Relaxed structures from a DFT study of C on Al's site next to C on Al's site in Al2O3 (R-3c)

They can include metastable forms and reference structures, such as a clean host or a free molecule. Learned potentials proposed many of the starting structures, and made any amorphous part.

A periodic cell (Al74C2O114, charge +3, net moment 1 μB), relaxed in DD-r2SCAN (32.2% exact exchange):
190
Lattice="4.7188 10.8976 -4.2966 7.0782 -9.5354 -4.2966 -11.797 -1.3622 -4.2966" pbc="T T T"
O -0.724 -1.491 -11.836
O 1.638 0.097 -11.803
O -0.928 1.352 -11.814
Al -0.011 -0.009 -10.981
Al 0.025 -2.717 -10.499
Al -2.375 1.36 -10.494
Al 2.359 1.354 -10.47
O -3.798 -4.098 -9.697
O 0.921 -4.088 -9.673
O -1.625 -2.807 -9.657
O 3.089 -2.846 -9.67
O 0.722 -1.259 -9.68
O 5.446 -1.261 -9.672
O -4.042 -1.246 -9.654
O -1.461 -0.011 -9.678
O 3.278 0.002 -9.65
O 0.713 1.241 -9.683
O -4.031 1.253 -9.666
O -1.643 2.842 -9.675
O 3.083 2.843 -9.673
O -3.816 4.087 -9.662
O 0.91 4.089 -9.682
O -1.629 5.33 -9.663
O -1.615 -5.294 -9.623
O 5.439 1.251 -9.65
Al 0.004 2.711 -8.874
Al -4.704 -5.467 -8.845
Al 0.029 -5.431 -8.799
Al 2.357 -1.368 -8.83
Al -2.385 -1.343 -8.825
Al 7.06 -1.339 -8.829
Al -4.729 2.729 -8.826
Al 4.718 2.734 -8.85
Al -2.363 6.79 -8.82
Al -0.013 -0.015 -8.37
Al -2.361 4.07 -8.358
Al 2.353 4.075 -8.401
Al -4.72 -8.197 -8.326
Al -2.34 -4.085 -8.316
Al 2.382 -4.088 -8.349
Al -4.77 0.007 -8.349
Al 4.688 0.022 -8.327
Al 9.42 0.005 -8.35
Al -4.722 8.164 -8.32
O 1.617 -0.144 -7.555
O -0.771 1.469 -7.58
O -7.845 5.522 -7.552
O -0.912 -9.54 -7.492
O -3.086 -8.288 -7.511
O -5.43 -6.704 -7.542
O -0.715 -6.687 -7.501
O -3.274 -5.454 -7.535
O 1.463 -5.437 -7.506
O -5.436 -4.194 -7.533
O -0.711 -4.182 -7.492
O 4.045 -4.214 -7.54
O -3.1 -2.614 -7.528
O 1.644 -2.629 -7.509
O 6.356 -2.607 -7.529
O -0.927 -1.359 -7.507
O 3.813 -1.39 -7.55
O 8.514 -1.35 -7.514
O -5.74 -1.319 -7.514
O -3.12 -0.118 -7.524
O 6.333 -0.1 -7.505
O -5.481 1.478 -7.509
O 3.96 1.53 -7.48
O 8.699 1.473 -7.512
O -3.285 2.718 -7.523
O 1.443 2.712 -7.545
O 6.161 2.738 -7.513
O -5.435 3.971 -7.508
O -0.697 3.976 -7.494
O 4.006 4.03 -7.546
O 8.716 3.978 -7.521
O -3.062 5.55 -7.507
O 1.614 5.554 -7.524
O -5.647 6.785 -7.538
O -0.924 6.845 -7.534
O -3.088 8.055 -7.51
O -7.97 2.753 -7.368
Al -0.044 5.511 -6.79
Al 4.8 5.46 -6.758
Al -7.073 -6.81 -6.69
Al -2.357 -6.809 -6.695
Al 2.373 -6.809 -6.689
Al -4.732 -2.72 -6.705
Al 0.01 -2.709 -6.673
Al 4.717 -2.728 -6.69
Al -2.387 1.346 -6.703
Al 7.072 1.367 -6.68
Al -4.71 5.442 -6.676
Al -2.357 9.528 -6.664
Al 9.477 -2.614 -6.609
Al 2.288 1.276 -6.626
Al -7.056 1.435 -6.593
Al -0.028 2.632 -6.301
Al 4.747 2.762 -6.258
Al 2.298 6.857 -6.263
Al 2.355 -9.536 -6.204
Al -4.718 -5.443 -6.219
Al 0.01 -5.437 -6.191
Al 4.72 -5.449 -6.208
Al -2.369 -1.363 -6.21
Al 2.374 -1.371 -6.221
Al 7.062 -1.352 -6.208
Al -4.705 2.733 -6.191
Al -2.368 6.818 -6.201
Al 7.08 6.799 -6.199
Al -7.049 -1.427 -6.144
Al -9.318 2.755 -6.143
O 3.119 0.088 -5.498
O 0.845 1.347 -5.494
O 2.975 3.012 -5.476
O 3.086 -8.062 -5.374
O 0.925 -6.805 -5.369
O 5.647 -6.813 -5.377
O -1.642 -5.55 -5.375
O 3.096 -5.558 -5.379
O 7.858 -5.579 -5.446
O -8.72 -3.993 -5.352
O -3.993 -3.972 -5.38
O 5.467 -3.992 -5.392
O -6.16 -2.757 -5.37
O 3.29 -2.735 -5.375
O -4.021 -1.468 -5.39
O 5.443 -1.491 -5.375
O -6.387 0.105 -5.399
O -1.658 0.111 -5.379
O -3.807 1.364 -5.37
O -1.617 2.608 -5.388
C 2.352 4.089 -5.372
O -3.977 4.197 -5.368
O 5.392 4.222 -5.364
O -1.364 5.396 -5.4
O 5.358 6.65 -5.384
O 0.72 6.666 -5.363
O 3.068 8.262 -5.387
O 0.907 9.526 -5.376
O 0.723 -3.964 -5.339
O -1.439 -2.705 -5.347
O -8.692 -1.478 -5.347
O 0.75 -1.446 -5.334
O -8.517 1.359 -5.307
O 5.543 1.401 -5.327
O -6.323 2.615 -5.314
O 1.056 4.103 -5.33
O 2.983 5.227 -5.335
Al -2.358 -4.081 -4.569
Al 4.638 -0.039 -4.622
Al -0.001 0.068 -4.625
Al 4.704 -8.167 -4.516
Al 2.38 -4.081 -4.543
Al -9.433 -0.012 -4.462
Al -4.726 0.009 -4.539
Al -2.345 4.056 -4.549
Al 4.703 8.154 -4.544
Al 2.375 -6.815 -4.079
Al -4.721 -2.701 -4.083
Al 4.73 -2.731 -4.066
Al -2.354 1.349 -4.067
Al -0.042 5.495 -4.075
Al 0.014 -2.702 -4.049
Al -7.079 1.368 -4.003
Al 4.713 5.373 -3.971
O -0.818 4.055 -3.281
O 1.677 -5.329 -3.234
O -0.934 -4.102 -3.183
O 3.816 -4.076 -3.218
O -3.086 -2.824 -3.236
O 1.645 -2.817 -3.2
O -5.451 -1.244 -3.234
O -0.645 -1.203 -3.203
O 3.988 -1.229 -3.222
O -3.267 -0.005 -3.229
O 1.705 0.23 -3.181
O -5.434 1.246 -3.217
O -0.687 1.227 -3.22
O 3.647 1.348 -3.201
C 2.353 1.355 -3.184
O -3.047 2.83 -3.224
O 1.735 2.445 -3.101
O 1.559 5.391 -3.064
Al -2.359 -1.349 -2.396
Al 2.415 -1.408 -2.33
Al -0.03 2.686 -2.346
Al -0.07 -0.004 -1.84
O 0.927 -1.349 -1.103
O -1.671 -0.118 -1.059
O 0.709 1.435 -1.03

A periodic cell (Al74C2O114, charge +2), relaxed in DD-r2SCAN (32.2% exact exchange):
190
Lattice="4.7188 10.8976 -4.2966 7.0782 -9.5354 -4.2966 -11.797 -1.3622 -4.2966" pbc="T T T"
O -0.725 -1.486 -11.842
O 1.639 0.1 -11.807
O -0.926 1.355 -11.814
Al -0.009 -0.013 -10.986
Al -0.007 -2.736 -10.505
Al -2.373 1.36 -10.494
Al 2.357 1.356 -10.48
O 0.923 -4.09 -9.674
O -1.644 -2.818 -9.674
O 3.094 -2.845 -9.669
O 0.716 -1.268 -9.686
O 5.446 -1.257 -9.668
O -4.044 -1.237 -9.651
O -1.462 -0.012 -9.68
O 3.275 0.003 -9.655
O 0.713 1.238 -9.686
O -4.029 1.256 -9.666
O 5.437 1.253 -9.653
O -1.642 2.842 -9.671
O 3.084 2.843 -9.679
O -3.813 4.089 -9.662
O 0.91 4.088 -9.685
O -1.629 5.331 -9.657
O -1.618 -5.303 -9.626
O -3.812 -4.058 -9.634
Al -4.693 -5.468 -8.857
Al 0.008 2.711 -8.874
Al 4.715 2.734 -8.852
Al 0.013 -5.432 -8.81
Al -2.384 -1.355 -8.835
Al 2.353 -1.371 -8.837
Al 7.062 -1.355 -8.822
Al -4.726 2.73 -8.822
Al -2.359 6.79 -8.811
Al 2.383 -4.094 -8.351
Al -0.014 -0.017 -8.376
Al -2.352 4.074 -8.352
Al 2.352 4.079 -8.41
Al -4.716 -8.184 -8.334
Al -2.354 -4.078 -8.348
Al -4.766 0.01 -8.346
Al 4.692 0.018 -8.329
Al 9.417 -0.005 -8.345
Al -4.72 8.168 -8.32
O 3.811 -1.391 -7.552
O 1.617 -0.146 -7.56
O -0.766 1.469 -7.581
O 1.449 2.706 -7.558
O 4.011 4.025 -7.559
O -7.829 5.531 -7.552
O -0.911 -9.538 -7.501
O -3.085 -8.292 -7.507
O -5.438 -6.702 -7.533
O -0.714 -6.687 -7.5
O -3.276 -5.452 -7.531
O 1.461 -5.437 -7.506
O -5.447 -4.193 -7.517
O -0.717 -4.181 -7.499
O 4.043 -4.213 -7.534
O -3.095 -2.604 -7.517
O 1.643 -2.631 -7.512
O 6.358 -2.6 -7.518
O -0.924 -1.36 -7.512
O 8.507 -1.352 -7.514
O -5.739 -1.318 -7.511
O -3.114 -0.114 -7.524
O 6.33 -0.095 -7.501
O -5.469 1.477 -7.502
O 3.962 1.527 -7.483
O 8.7 1.472 -7.512
O -3.277 2.721 -7.521
O 6.163 2.736 -7.515
O -5.424 3.975 -7.509
O -0.69 3.979 -7.49
O 8.712 3.978 -7.518
O -3.058 5.55 -7.502
O 1.614 5.562 -7.539
O -5.642 6.79 -7.54
O -0.918 6.84 -7.526
O -3.085 8.054 -7.509
O -7.926 2.739 -7.39
Al 4.79 5.456 -6.752
Al -7.074 -6.809 -6.686
Al -2.359 -6.805 -6.705
Al 2.372 -6.809 -6.692
Al -4.729 -2.721 -6.703
Al 0.006 -2.713 -6.68
Al 4.726 -2.728 -6.694
Al 9.421 -2.713 -6.663
Al -2.381 1.348 -6.701
Al 7.072 1.364 -6.679
Al -4.709 5.449 -6.674
Al -0.03 5.512 -6.745
Al -2.359 9.527 -6.666
Al 2.291 1.276 -6.631
Al -7.06 1.445 -6.587
Al -0.019 2.642 -6.302
Al -9.371 2.81 -6.258
Al 4.75 2.762 -6.258
Al 2.302 6.856 -6.263
Al 2.354 -9.538 -6.203
Al 4.724 -5.452 -6.21
Al -4.72 -5.441 -6.224
Al 0.008 -5.436 -6.2
Al -2.37 -1.363 -6.215
Al 2.375 -1.374 -6.227
Al 7.07 -1.359 -6.195
Al -4.698 2.738 -6.188
Al -2.35 6.807 -6.186
Al 7.078 6.797 -6.2
Al -7.049 -1.426 -6.144
O 3.118 0.086 -5.502
O 0.847 1.347 -5.499
O 2.986 3.01 -5.481
O 3.083 -8.065 -5.372
O 0.925 -6.804 -5.372
O 5.633 -6.823 -5.375
O 3.096 -5.559 -5.377
O 7.834 -5.614 -5.406
O -1.641 -5.549 -5.379
O -8.717 -3.993 -5.353
O -3.994 -3.968 -5.38
O 5.466 -3.992 -5.388
O -6.161 -2.754 -5.363
O 3.289 -2.735 -5.375
O -8.693 -1.475 -5.35
O -4.022 -1.464 -5.387
O 5.438 -1.487 -5.371
O -6.389 0.107 -5.399
O -1.656 0.111 -5.38
O -3.802 1.365 -5.368
O -1.61 2.609 -5.387
O 1.073 4.108 -5.385
C 2.366 4.097 -5.402
O -3.965 4.2 -5.365
O 5.405 4.222 -5.372
O 3.016 5.223 -5.406
O -1.34 5.404 -5.378
O 0.731 6.678 -5.371
O 5.363 6.652 -5.387
O 3.073 8.264 -5.389
O 0.905 9.525 -5.375
O 0.724 -3.963 -5.344
O -1.438 -2.704 -5.35
O 0.75 -1.445 -5.337
O -8.528 1.38 -5.331
O 5.542 1.404 -5.323
O -6.313 2.617 -5.308
Al -2.359 -4.082 -4.57
Al 4.635 -0.037 -4.62
Al 0.002 0.071 -4.625
Al 4.704 -8.171 -4.514
Al 2.379 -4.082 -4.544
Al -9.431 0.007 -4.479
Al -4.727 0.012 -4.537
Al -2.314 4.076 -4.543
Al 4.705 8.151 -4.539
Al 2.373 -6.814 -4.079
Al -4.72 -2.704 -4.079
Al 0.013 -2.702 -4.054
Al 4.733 -2.732 -4.067
Al -2.353 1.356 -4.067
Al -7.087 1.375 -4.015
Al 4.716 5.377 -3.968
Al 0.083 5.485 -3.973
O -0.824 4.044 -3.269
O 1.672 -5.329 -3.236
O -0.93 -4.097 -3.19
O 3.813 -4.077 -3.218
O -3.081 -2.819 -3.24
O 1.645 -2.816 -3.203
O -5.45 -1.245 -3.233
O -0.645 -1.204 -3.205
O 3.987 -1.229 -3.221
O -3.266 -0.003 -3.228
O 1.702 0.225 -3.187
O -5.438 1.244 -3.218
O -0.688 1.226 -3.22
O 3.645 1.34 -3.207
C 2.351 1.352 -3.191
O -3.051 2.83 -3.223
O 1.732 2.439 -3.112
O 1.6 5.362 -3.091
Al -2.36 -1.349 -2.393
Al 2.415 -1.408 -2.33
Al -0.032 2.686 -2.335
Al -0.072 -0.008 -1.84
O 0.929 -1.352 -1.105
O -1.673 -0.121 -1.06
O 0.706 1.424 -1.033

A periodic cell (Al74C2O114, charge +4, net moment 2 μB), relaxed in r2SCAN:
190
Lattice="4.7594 10.9914 -4.332 7.1392 -9.6175 -4.332 -11.8986 -1.3739 -4.332" pbc="T T T"
O -0.77 -1.483 -11.872
O 1.659 0.112 -11.867
O -0.9 1.393 -11.903
Al 0.003 0.001 -11.012
Al -0.03 -2.742 -10.554
Al -2.372 1.379 -10.552
Al 2.39 1.368 -10.535
O 0.915 -4.115 -9.765
O 3.104 -2.857 -9.764
O -4.049 -1.265 -9.755
O -4.023 1.266 -9.756
O -1.667 -5.408 -9.745
O -3.857 -4.15 -9.745
O -1.674 -2.878 -9.74
O 0.723 -1.266 -9.741
O 5.523 -1.245 -9.729
O -1.463 0.005 -9.736
O 3.324 0.003 -9.729
O 0.73 1.263 -9.726
O 5.527 1.27 -9.737
O -1.646 2.862 -9.737
O 3.109 2.865 -9.739
O -3.833 4.114 -9.746
O 0.921 4.113 -9.748
O -1.649 5.38 -9.732
O -4.015 6.887 -9.549
Al -4.759 -5.504 -8.904
Al -0.01 -5.496 -8.911
Al -2.398 -1.381 -8.914
Al 2.385 -1.372 -8.927
Al 7.154 -1.371 -8.9
Al -4.765 2.743 -8.907
Al 0.007 2.748 -8.892
Al 4.774 2.754 -8.918
Al -2.28 6.867 -8.849
Al -2.396 -4.128 -8.409
Al 2.372 -4.122 -8.435
Al -4.775 -0.004 -8.427
Al -0.007 -0.002 -8.4
Al 4.777 0.007 -8.413
Al -2.368 4.099 -8.415
Al 2.389 4.121 -8.417
Al -4.658 8.301 -8.375
Al -4.793 -8.174 -8.324
Al 9.477 -0.077 -8.338
O -3.124 -8.381 -7.607
O -0.729 -6.759 -7.576
O -5.522 -6.729 -7.568
O -3.325 -5.511 -7.584
O 1.458 -5.487 -7.579
O -5.535 -4.233 -7.584
O -0.73 -4.239 -7.588
O 4.024 -4.236 -7.59
O -3.149 -2.644 -7.591
O 1.649 -2.637 -7.601
O 6.402 -2.64 -7.571
O -5.785 -1.418 -7.601
O -0.946 -1.378 -7.598
O 3.841 -1.379 -7.591
O 8.582 -1.421 -7.56
O -3.145 -0.129 -7.598
O 1.656 -0.109 -7.586
O 6.428 -0.109 -7.572
O -5.5 1.485 -7.591
O -0.726 1.483 -7.563
O 4.053 1.504 -7.588
O 8.835 1.492 -7.613
O -3.3 2.743 -7.572
O 1.463 2.741 -7.562
O 6.236 2.775 -7.582
O -5.494 4.024 -7.596
O -0.729 4.005 -7.564
O 4.045 4.033 -7.583
O 8.795 4.033 -7.576
O -7.871 5.602 -7.581
O -3.127 5.609 -7.6
O 1.662 5.606 -7.576
O -5.688 6.924 -7.637
O -0.897 6.872 -7.573
O -0.897 -9.589 -7.528
O -3.051 8.135 -7.527
Al 2.38 -6.871 -6.755
Al -4.804 -2.754 -6.752
Al 4.751 -2.753 -6.776
Al -0.011 -2.742 -6.792
Al -2.395 1.34 -6.779
Al 2.409 1.368 -6.773
Al 7.153 1.389 -6.753
Al 4.755 5.535 -6.751
Al -7.15 -6.858 -6.71
Al -2.376 -6.873 -6.736
Al 9.511 -2.793 -6.716
Al -7.138 1.364 -6.736
Al -4.786 5.515 -6.746
Al 0.013 5.488 -6.735
Al -2.339 9.642 -6.712
Al -0.005 -5.492 -6.259
Al 4.769 -5.507 -6.286
Al -2.421 -1.398 -6.284
Al 2.375 -1.376 -6.315
Al -4.773 2.755 -6.261
Al 4.767 2.792 -6.279
Al 2.377 6.879 -6.259
Al 2.423 -9.612 -6.244
Al -4.761 -5.495 -6.241
Al 7.124 -1.389 -6.243
Al -7.208 -1.341 -6.184
Al -9.515 2.708 -6.244
Al 0.025 2.729 -6.249
Al -2.365 6.903 -6.216
Al 7.169 6.852 -6.232
O -1.484 -2.777 -5.467
O 0.72 -1.487 -5.461
O -1.709 0.109 -5.468
O 3.149 0.109 -5.455
O 5.505 6.856 -5.466
O 3.155 -8.132 -5.411
O 0.944 -6.854 -5.411
O 5.719 -6.898 -5.431
O 7.863 -5.715 -5.394
O -1.651 -5.607 -5.419
O 3.141 -5.636 -5.427
O -4.055 -4.007 -5.416
O 0.744 -3.985 -5.388
O 5.483 -4.033 -5.419
O -6.269 -2.754 -5.449
O 3.279 -2.767 -5.424
O -4.064 -1.489 -5.423
O 5.442 -1.493 -5.382
O -6.419 0.12 -5.408
O -8.611 1.338 -5.405
O 0.927 1.319 -5.358
O -3.864 1.371 -5.422
O 5.695 1.42 -5.435
O -6.423 2.637 -5.419
O -1.634 2.635 -5.395
O 3.11 2.641 -5.415
O -4.032 4.239 -5.432
O 0.734 4.219 -5.4
O 5.496 4.281 -5.431
O -1.46 5.501 -5.423
O 3.316 5.524 -5.408
O 0.739 6.759 -5.404
O 3.117 8.4 -5.416
O 1.024 9.661 -5.394
O -8.745 -1.484 -5.268
Al 2.412 -4.192 -4.671
Al 4.8 0.077 -4.658
Al -2.399 -4.139 -4.59
Al -0.103 -0.058 -4.62
Al -4.784 -0.01 -4.576
Al -2.392 4.144 -4.58
Al 2.385 4.137 -4.58
Al 4.757 -8.173 -4.519
Al -9.437 -0.023 -4.484
Al 4.71 8.226 -4.521
Al -0.083 -2.725 -4.18
Al 2.378 -6.862 -4.091
Al 4.761 -2.819 -4.144
Al -4.736 -2.738 -4.087
Al -7.121 1.391 -4.073
Al -2.48 1.377 -4.146
Al 2.428 1.391 -4.142
Al 0.004 5.5 -4.088
Al 4.753 5.48 -4.083
O -0.775 -1.265 -3.395
O 1.742 -0.278 -3.366
O -0.745 1.356 -3.447
O 1.655 -5.276 -3.27
O -0.909 -4.086 -3.258
O -3.101 -2.868 -3.255
C 2.373 -1.367 -3.256
O -3.111 2.864 -3.263
O 3.822 4.094 -3.255
O 3.798 -4.094 -3.232
O 1.725 -2.505 -3.206
O 3.686 -1.388 -3.231
O -5.456 -1.259 -3.241
O -3.251 0.006 -3.214
O 4.021 1.218 -3.248
O -5.465 1.258 -3.247
O 1.633 2.761 -3.197
O -0.927 4.129 -3.249
O 1.642 5.336 -3.233
Al -2.312 -1.408 -2.479
Al -0.031 2.765 -2.431
O -1.307 0.014 -1.1
C 0.006 -0.007 -1.075
O 0.654 1.131 -1.125
O 0.637 -1.096 -0.966

A periodic cell (Al74C2O114, charge +2), relaxed in r2SCAN:
190
Lattice="4.7594 10.9914 -4.332 7.1392 -9.6175 -4.332 -11.8986 -1.3739 -4.332" pbc="T T T"
O -0.731 -1.499 -11.94
O 1.654 0.101 -11.905
O -0.934 1.367 -11.911
Al -0.009 -0.013 -11.079
Al -0.007 -2.759 -10.59
Al -2.393 1.372 -10.578
Al 2.378 1.368 -10.565
O 0.931 -4.125 -9.754
O -1.658 -2.842 -9.754
O 0.722 -1.279 -9.766
O -1.475 -0.013 -9.76
O 0.719 1.248 -9.767
O -1.656 2.866 -9.751
O 3.11 2.867 -9.758
O 0.918 4.123 -9.765
O -1.631 -5.348 -9.704
O -3.845 -4.092 -9.711
O 3.12 -2.87 -9.749
O 5.493 -1.267 -9.748
O -4.08 -1.247 -9.731
O 3.304 0.003 -9.734
O -4.063 1.266 -9.745
O 5.483 1.264 -9.732
O -3.845 4.124 -9.741
O -1.643 5.376 -9.736
Al 0.009 2.734 -8.95
Al -4.733 -5.515 -8.933
Al 0.013 -5.478 -8.884
Al -2.405 -1.366 -8.909
Al 2.374 -1.382 -8.912
Al 7.123 -1.366 -8.897
Al -4.766 2.754 -8.897
Al 4.755 2.759 -8.927
Al -2.38 6.849 -8.885
Al 2.372 4.114 -8.475
Al -4.756 -8.255 -8.401
Al -2.375 -4.114 -8.415
Al 2.404 -4.13 -8.418
Al -4.808 0.01 -8.412
Al -0.015 -0.018 -8.443
Al 4.732 0.019 -8.394
Al 9.498 -0.005 -8.412
Al -2.372 4.11 -8.419
Al -4.761 8.239 -8.386
O -0.919 -9.619 -7.562
O -3.111 -8.364 -7.569
O -5.484 -6.76 -7.596
O -0.72 -6.744 -7.561
O -3.305 -5.499 -7.593
O 1.473 -5.484 -7.568
O -5.494 -4.23 -7.579
O -0.723 -4.217 -7.561
O 4.079 -4.249 -7.596
O 1.657 -2.654 -7.573
O -3.121 -2.626 -7.579
O 6.413 -2.622 -7.58
O -0.932 -1.371 -7.573
O 3.844 -1.404 -7.616
O 8.58 -1.363 -7.576
O -5.788 -1.331 -7.573
O -3.141 -0.115 -7.587
O 1.63 -0.148 -7.623
O 6.385 -0.095 -7.563
O -5.516 1.49 -7.564
O -0.774 1.482 -7.645
O 8.776 1.484 -7.574
O -3.305 2.744 -7.583
O 1.461 2.728 -7.62
O 6.216 2.759 -7.576
O -5.47 4.009 -7.57
O -0.696 4.013 -7.551
O 8.788 4.012 -7.58
O 4.047 4.059 -7.621
O -7.897 5.579 -7.616
O -3.084 5.598 -7.564
O 1.626 5.61 -7.601
O -5.69 6.849 -7.602
O -0.927 6.9 -7.589
O -3.112 8.124 -7.57
O 3.996 1.54 -7.543
O -7.995 2.764 -7.449
Al -2.379 -6.864 -6.762
Al 4.767 -2.752 -6.751
Al -4.769 -2.745 -6.76
Al -2.402 1.36 -6.759
Al 4.832 5.504 -6.81
Al -0.033 5.56 -6.803
Al -7.134 -6.868 -6.744
Al 2.392 -6.868 -6.749
Al 0.006 -2.737 -6.737
Al 9.502 -2.735 -6.72
Al 2.31 1.284 -6.687
Al 7.134 1.376 -6.736
Al -4.75 5.496 -6.731
Al -2.38 9.61 -6.722
Al -7.12 1.459 -6.642
Al -0.02 2.662 -6.353
Al 2.373 -9.62 -6.251
Al -4.761 -5.488 -6.273
Al 4.763 -5.498 -6.259
Al -2.391 -1.375 -6.264
Al 2.395 -1.388 -6.276
Al -9.45 2.837 -6.308
Al 4.792 2.787 -6.307
Al 2.32 6.916 -6.313
Al 0.008 -5.483 -6.248
Al -7.107 -1.439 -6.192
Al 7.131 -1.37 -6.244
Al -4.738 2.762 -6.236
Al -2.371 6.867 -6.235
Al 7.14 6.856 -6.249
O 7.902 -5.662 -5.452
O 3.144 0.085 -5.549
O 0.854 1.358 -5.546
O 3.013 3.033 -5.524
O 3.11 -8.134 -5.416
O 0.933 -6.863 -5.416
O 5.681 -6.881 -5.42
O -1.655 -5.597 -5.422
O 3.122 -5.607 -5.422
O -8.791 -4.027 -5.397
O -4.029 -4.003 -5.425
O 0.73 -3.997 -5.387
O 5.513 -4.027 -5.432
O -6.213 -2.778 -5.406
O 3.318 -2.759 -5.42
O -1.45 -2.727 -5.393
O -8.766 -1.489 -5.394
O -4.056 -1.477 -5.431
O 0.757 -1.457 -5.38
O 5.484 -1.5 -5.415
O -6.444 0.108 -5.444
O -1.671 0.112 -5.425
O -8.601 1.394 -5.375
O -3.835 1.377 -5.412
O 5.588 1.416 -5.364
O -1.624 2.631 -5.432
O 1.079 4.141 -5.426
C 2.387 4.131 -5.445
O -3.999 4.237 -5.409
O 5.453 4.259 -5.415
O 3.042 5.271 -5.448
O -1.352 5.452 -5.422
O 0.736 6.736 -5.415
O 5.41 6.709 -5.432
O 3.099 8.335 -5.434
O 0.912 9.608 -5.419
O -6.367 2.64 -5.35
Al 4.673 -0.039 -4.661
Al 0.001 0.073 -4.666
Al 4.744 -8.241 -4.553
Al -2.38 -4.117 -4.609
Al 2.4 -4.117 -4.584
Al -4.768 0.012 -4.576
Al -2.332 4.112 -4.583
Al 4.745 8.22 -4.579
Al -9.512 0.007 -4.52
Al 2.394 -6.873 -4.11
Al 4.775 -2.756 -4.098
Al -4.761 -2.727 -4.11
Al 0.013 -2.725 -4.084
Al -2.374 1.367 -4.098
Al -7.149 1.388 -4.045
Al 4.758 5.423 -3.997
Al 0.085 5.534 -4.002
O 1.687 -5.374 -3.263
O -3.108 -2.843 -3.266
O -5.497 -1.255 -3.259
O -3.295 -0.003 -3.254
O -0.829 4.079 -3.299
O -0.938 -4.133 -3.216
O 3.846 -4.113 -3.244
O 1.66 -2.84 -3.23
O -0.652 -1.214 -3.231
O 4.023 -1.24 -3.248
O 1.717 0.225 -3.215
O -0.694 1.236 -3.248
O -5.485 1.255 -3.244
C 2.371 1.365 -3.218
O 3.679 1.355 -3.237
O -3.077 2.855 -3.25
O 1.745 2.463 -3.139
O 1.614 5.41 -3.114
Al -2.381 -1.36 -2.414
Al 2.438 -1.42 -2.35
Al -0.034 2.709 -2.356
Al -0.074 -0.009 -1.853
O 0.937 -1.363 -1.115
O -1.688 -0.122 -1.068
O 0.712 1.436 -1.042
